Relaxed structures: C2/m AlNbO4(001) on F-43m InP(100)

3 cells of AlNbO4(001) on 4 of InP(100), with [1-30] along [01-1]; the film is strained by +4.5% and −2.8% in the plane and +0.1% along its normal. The learned potential PET-MAD placed the film on the substrate, for up to three pairs of terminations. DFT then relaxed up to 6 Å on each side of the interface, with the rest of the substrate held and the rest of the film rigid, and the same atoms of each slab alone.

The interface (18 Al, 32 In, 18 Nb, 72 O and 32 P atoms), relaxed in r2SCAN+rVV10:
172
Lattice="0 8.3241 0 -8.3241 0 0 0 0 53.76" pbc="T T F"
In -0.001 0.005 6.559
In -4.163 4.167 6.559
P -4.161 1.784 6.765
P 0.001 2.387 6.767
P -8.323 5.946 6.765
P -4.161 6.549 6.767
In -6.242 2.08 8.32
In -2.084 2.08 8.321
In -6.247 6.242 8.321
In -2.08 6.242 8.32
P -6.236 4.16 9.808
P -2.088 4.161 9.808
P -6.25 8.323 9.808
P -2.074 8.322 9.808
In -4.162 0 11.271
In 0 0 11.271
In -4.162 4.162 11.271
In 0 4.162 11.271
P -4.162 2.081 12.743
P 0 2.081 12.743
P -4.162 6.243 12.743
P 0 6.243 12.743
In -6.243 2.081 14.214
In -2.081 2.081 14.214
In -6.243 6.243 14.214
In -2.081 6.243 14.214
P -6.243 0 15.686
P -2.081 0 15.686
P -6.243 4.162 15.686
P -2.081 4.162 15.686
In -4.162 0 17.157
In 0 0 17.157
In -4.162 4.162 17.157
In 0 4.162 17.157
P -4.162 2.081 18.629
P 0 2.081 18.629
P -4.162 6.243 18.629
P 0 6.243 18.629
In -6.243 2.081 20.101
In -2.081 2.081 20.101
In -6.243 6.243 20.101
In -2.081 6.243 20.101
P -6.243 0 21.572
P -2.081 0 21.572
P -6.243 4.162 21.572
P -2.081 4.162 21.572
In -4.162 0 23.044
In 0 0 23.044
In -4.162 4.162 23.044
In 0 4.162 23.044
P -8.302 2.108 24.511
P -4.151 2.083 24.51
P -4.146 6.249 24.522
P -0.006 6.23 24.516
In -6.227 2.146 26.002
In -2.057 2.107 25.98
In -6.244 6.252 25.986
In -2.068 6.252 26.029
P -6.528 0.03 27.482
P -1.735 0.05 27.516
P -5.958 4.209 27.584
P -2.393 4.158 27.556
In -4.131 0.089 27.853
In -0.023 4.163 28.153
O -0.733 5.164 30.106
O -3.972 0.107 30.165
O -0.821 1.948 30.199
O -6.338 2.64 30.251
O -3.879 5.59 30.406
O -3.393 3.04 30.509
Al -2.398 4.592 30.496
O -6.32 5.655 30.591
O -6.823 8.069 30.569
Al -7.507 1.407 30.655
Al -5.069 7.052 30.677
Nb -2.454 1.148 30.831
Nb -5.227 4.004 30.815
O -1.268 7.833 30.896
Nb -8.161 6.649 31.005
O -2.077 4.52 32.325
O -7.614 1.579 32.418
O -4.874 7.224 32.428
O -2.584 1.217 32.622
O -5.29 3.912 32.617
O -8.043 6.485 32.773
Nb -2.172 4.325 34.115
Nb -7.728 1.527 34.197
Nb -4.953 7.086 34.202
O -1.101 2.626 34.32
O -3.872 5.386 34.338
O -6.658 8.148 34.383
Al -2.443 1.294 34.486
Al -5.202 4.045 34.484
Al -7.974 6.8 34.552
O -0.848 0.1 34.735
O -3.608 2.881 34.722
O -3.706 0.019 34.777
O -6.48 2.784 34.773
O -6.376 5.632 34.765
O -0.961 5.557 34.802
O -7.806 1.428 36.449
O -2.256 4.203 36.449
O -5.031 6.977 36.449
O -2.37 1.338 36.483
O -5.145 4.113 36.483
O -7.92 6.888 36.483
Al -0.77 0.161 36.695
Al -3.545 2.936 36.695
Al -6.319 5.71 36.695
O -4.893 1.602 36.88
O -7.667 4.377 36.88
O -2.118 7.152 36.88
Nb -6.598 2.684 37.084
Nb -1.049 5.458 37.084
Nb -3.823 8.233 37.084
O -0.637 0.281 38.52
O -3.412 3.055 38.52
O -6.186 5.83 38.52
O -6.7 2.576 38.873
O -1.15 5.35 38.873
O -3.925 8.125 38.873
Nb -0.738 0.166 40.308
Nb -3.513 2.94 40.308
Nb -6.288 5.715 40.308
O -2.439 1.251 40.514
O -5.214 4.026 40.514
O -7.988 6.8 40.514
Al -6.572 2.696 40.7
Al -1.023 5.47 40.7
Al -3.798 8.245 40.7
O -7.859 1.427 40.945
O -4.962 1.517 40.91
O -2.309 4.201 40.945
O -7.736 4.292 40.91
O -5.084 6.976 40.945
O -2.187 7.066 40.91
O -0.853 0.073 42.62
O -6.499 2.761 42.65
O -3.628 2.848 42.62
O -0.95 5.535 42.65
O -6.402 5.623 42.62
O -3.724 8.31 42.65
Al -4.906 1.582 42.878
Al -7.681 4.356 42.878
Al -2.131 7.131 42.878
O -6.24 0.247 43.036
O -0.691 3.022 43.036
O -3.466 5.797 43.036
Nb -7.947 1.323 43.218
Nb -2.398 4.098 43.218
Nb -5.173 6.872 43.218
O -4.773 1.718 44.728
O -7.547 4.492 44.728
O -1.998 7.267 44.728
O -8.048 1.217 45.001
O -2.499 3.992 45.001
O -5.274 6.766 45.001
Nb -4.872 1.613 46.515
Nb -7.647 4.387 46.515
Nb -2.097 7.162 46.515
Al -7.957 1.311 46.783
Al -2.407 4.086 46.783
Al -5.182 6.861 46.783
O -6.601 2.66 46.863
O -1.052 5.435 46.863
O -3.827 8.21 46.863
O -6.281 0.208 47.028
O -0.732 2.983 47.028
O -3.506 5.757 47.028
O -0.882 0.062 47.218
O -3.656 2.836 47.218
O -6.431 5.611 47.218

The strained slab of C2/m AlNbO4(001) alone (18 Al, 18 Nb and 72 O atoms), relaxed in r2SCAN+rVV10:
108
Lattice="0 8.3241 0 -8.3241 0 0 0 0 30.24" pbc="T T F"
O -3.879 0.204 6.606
O -0.819 1.949 6.577
O -6.292 2.795 6.609
O -0.813 5.307 6.57
O -3.846 5.679 6.836
O -6.809 8.183 6.802
O -3.351 3.197 6.937
O -6.259 5.75 6.95
Al -7.474 1.536 7.036
Al -2.368 4.725 7.108
Al -5.018 7.189 7.054
Nb -2.445 1.214 7.29
Nb -5.195 4.111 7.307
O -1.244 7.91 7.328
Nb -8.151 6.707 7.377
O -7.553 1.656 8.824
O -4.898 7.289 8.841
O -2.058 4.585 8.855
O -2.575 1.301 9.092
O -5.293 3.984 9.094
O -8.003 6.562 9.165
Nb -7.701 1.58 10.61
Nb -2.153 4.368 10.632
Nb -4.936 7.142 10.621
O -1.071 2.68 10.781
O -3.86 5.448 10.797
O -6.641 8.209 10.819
Al -2.422 1.34 10.927
Al -5.192 4.109 10.95
Al -7.956 6.855 10.962
O -3.69 0.067 11.217
O -0.825 0.158 11.168
O -6.465 2.836 11.218
O -3.595 2.937 11.19
O -6.362 5.693 11.206
O -0.932 5.619 11.263
O -2.354 1.397 12.928
O -7.79 1.486 12.894
O -5.129 4.171 12.928
O -2.24 4.261 12.894
O -7.904 6.946 12.928
O -5.015 7.036 12.894
Al -0.754 0.219 13.14
Al -3.529 2.994 13.14
Al -6.303 5.769 13.14
O -4.877 1.66 13.325
O -7.651 4.435 13.325
O -2.102 7.21 13.325
Nb -6.582 2.742 13.529
Nb -1.033 5.517 13.529
Nb -3.807 8.291 13.529
O -0.621 0.339 14.965
O -3.396 3.114 14.965
O -6.17 5.888 14.965
O -6.684 2.634 15.318
O -1.134 5.409 15.318
O -3.909 8.183 15.318
Nb -0.722 0.224 16.753
Nb -3.497 2.999 16.753
Nb -6.271 5.773 16.753
O -2.423 1.309 16.959
O -5.198 4.084 16.959
O -7.972 6.859 16.959
Al -6.556 2.754 17.145
Al -1.007 5.529 17.145
Al -3.782 8.303 17.145
O -7.843 1.485 17.39
O -4.946 1.575 17.355
O -7.72 4.35 17.355
O -2.293 4.26 17.39
O -5.068 7.034 17.39
O -2.171 7.125 17.355
O -3.708 0.044 19.095
O -0.837 0.132 19.065
O -6.483 2.819 19.095
O -3.612 2.906 19.065
O -0.934 5.594 19.095
O -6.386 5.681 19.065
Al -4.89 1.64 19.323
Al -7.664 4.415 19.323
Al -2.115 7.189 19.323
O -6.224 0.305 19.481
O -0.675 3.08 19.481
O -3.45 5.855 19.481
Nb -7.931 1.381 19.663
Nb -2.382 4.156 19.663
Nb -5.157 6.931 19.663
O -4.756 1.776 21.173
O -7.531 4.551 21.173
O -1.982 7.325 21.173
O -8.032 1.275 21.446
O -2.483 4.05 21.446
O -5.258 6.825 21.446
Nb -4.856 1.671 22.96
Nb -7.631 4.446 22.96
Nb -2.081 7.22 22.96
Al -7.941 1.369 23.228
Al -2.391 4.144 23.228
Al -5.166 6.919 23.228
O -6.585 2.719 23.308
O -1.036 5.493 23.308
O -3.811 8.268 23.308
O -6.265 0.266 23.472
O -0.716 3.041 23.472
O -3.49 5.816 23.472
O -0.865 0.12 23.663
O -3.64 2.895 23.663
O -6.415 5.669 23.663

The interface (18 Al, 32 In, 18 Nb, 72 O and 32 P atoms), relaxed in r2SCAN+rVV10:
172
Lattice="0 8.3241 0 -8.3241 0 0 0 0 56" pbc="T T F"
P -4.158 2.026 6.68
P -8.32 6.188 6.68
In -5.768 2.087 8.502
In -2.56 2.091 8.512
In -1.606 6.25 8.502
In -6.722 6.253 8.512
P -6.248 0.008 9.914
P -2.081 0.005 9.91
P -6.243 4.167 9.91
P -2.086 4.17 9.914
In -0.003 0.025 11.409
In -0.002 4.137 11.405
In -4.165 4.187 11.409
In -4.164 8.3 11.405
P -4.162 2.081 12.873
P 0 2.081 12.873
P -4.162 6.243 12.873
P 0 6.243 12.873
In -6.243 2.081 14.345
In -2.081 2.081 14.345
In -6.243 6.243 14.345
In -2.081 6.243 14.345
P -6.243 0 15.816
P -2.081 0 15.816
P -6.243 4.162 15.816
P -2.081 4.162 15.816
In -4.162 0 17.288
In 0 0 17.288
In -4.162 4.162 17.288
In 0 4.162 17.288
P -4.162 2.081 18.759
P 0 2.081 18.759
P -4.162 6.243 18.759
P 0 6.243 18.759
In -6.243 2.081 20.231
In -2.081 2.081 20.231
In -6.243 6.243 20.231
In -2.081 6.243 20.231
P -6.243 0 21.702
P -2.081 0 21.702
P -6.243 4.162 21.702
P -2.081 4.162 21.702
In -4.162 0 23.174
In 0 0 23.174
In -4.162 4.162 23.174
In 0 4.162 23.174
P -4.162 2.081 24.645
P 0 2.081 24.645
P -4.162 6.243 24.645
P 0 6.243 24.645
In -2.09 2.091 26.11
In -6.233 6.225 26.146
In -2.092 6.231 26.103
In -6.238 2.079 26.155
P -2.208 4.18 27.595
P -2.205 8.305 27.557
P -6.175 4.172 27.688
P -6.112 8.291 27.651
In -0.019 0.318 28.707
In -0.061 3.768 28.82
In -4.089 0.472 29.36
In -4.139 3.738 29.363
P -3.345 6.289 30.446
P -0.34 1.974 30.519
O -3.663 6.367 32.13
O -0.423 5.928 32.198
O -3.613 0.811 32.275
O -5.954 3.419 32.292
O -6.434 0.433 32.454
Al -7.248 2.164 32.575
O -2.98 3.771 32.55
O -5.996 6.322 32.699
Al -4.821 7.84 32.68
O -0.762 0.4 32.91
Nb -2.146 1.754 32.935
O -0.514 3.114 32.947
Al -1.392 4.621 32.85
Nb -4.8 4.698 32.903
Nb -7.776 7.301 33.026
O -7.092 2.094 34.435
O -4.506 7.758 34.449
O -1.714 5.172 34.493
O -2.365 1.779 34.723
O -4.87 4.548 34.693
O -7.738 7.141 34.805
Nb -7.336 2.088 36.195
Nb -4.581 7.654 36.24
O -0.736 3.183 36.331
Nb -1.811 4.892 36.266
O -6.276 0.383 36.449
O -3.506 5.965 36.452
Al -2.08 1.853 36.55
Al -4.841 4.624 36.566
Al -7.61 7.381 36.607
O -0.473 0.674 36.784
O -6.117 3.358 36.819
O -3.246 3.452 36.816
O -6.015 6.205 36.816
O -3.34 0.573 36.854
O -0.571 6.123 36.897
O -2.005 1.91 38.549
O -7.44 2 38.515
O -4.779 4.685 38.549
O -1.89 4.775 38.515
O -7.554 7.46 38.549
O -4.665 7.549 38.515
Al -0.404 0.733 38.761
Al -3.179 3.508 38.761
Al -5.953 6.282 38.761
O -4.527 2.174 38.946
O -7.301 4.949 38.946
O -1.752 7.724 38.946
Nb -3.458 0.481 39.151
Nb -6.232 3.256 39.151
Nb -0.683 6.03 39.151
O -0.271 0.853 40.586
O -3.046 3.627 40.586
O -5.821 6.402 40.586
O -3.559 0.373 40.94
O -6.334 3.148 40.94
O -0.784 5.922 40.94
Nb -0.372 0.738 42.374
Nb -3.147 3.512 42.374
Nb -5.922 6.287 42.374
O -2.073 1.823 42.58
O -4.848 4.598 42.58
O -7.622 7.372 42.58
Al -3.432 0.493 42.766
Al -6.206 3.268 42.766
Al -0.657 6.042 42.766
O -7.493 1.999 43.011
O -4.596 2.089 42.977
O -1.944 4.773 43.011
O -7.37 4.864 42.977
O -4.718 7.548 43.011
O -1.821 7.638 42.977
O -3.358 0.558 44.716
O -0.487 0.645 44.686
O -6.133 3.333 44.716
O -3.262 3.42 44.686
O -0.584 6.107 44.716
O -6.036 6.194 44.686
Al -4.54 2.154 44.944
Al -7.314 4.928 44.944
Al -1.765 7.703 44.944
O -5.875 0.819 45.102
O -0.325 3.594 45.102
O -3.1 6.369 45.102
Nb -7.581 1.895 45.284
Nb -2.032 4.67 45.284
Nb -4.807 7.444 45.284
O -4.407 2.29 46.794
O -7.181 5.064 46.794
O -1.632 7.839 46.794
O -7.682 1.789 47.067
O -2.133 4.564 47.067
O -4.908 7.338 47.067
Nb -4.506 2.184 48.581
Nb -7.281 4.959 48.581
Nb -1.731 7.734 48.581
Al -7.591 1.883 48.849
Al -2.041 4.658 48.849
Al -4.816 7.432 48.849
O -3.461 0.458 48.929
O -6.235 3.232 48.929
O -0.686 6.007 48.929
O -5.915 0.78 49.094
O -0.366 3.555 49.094
O -3.14 6.329 49.094
O -0.516 0.633 49.284
O -3.29 3.408 49.284
O -6.065 6.183 49.284
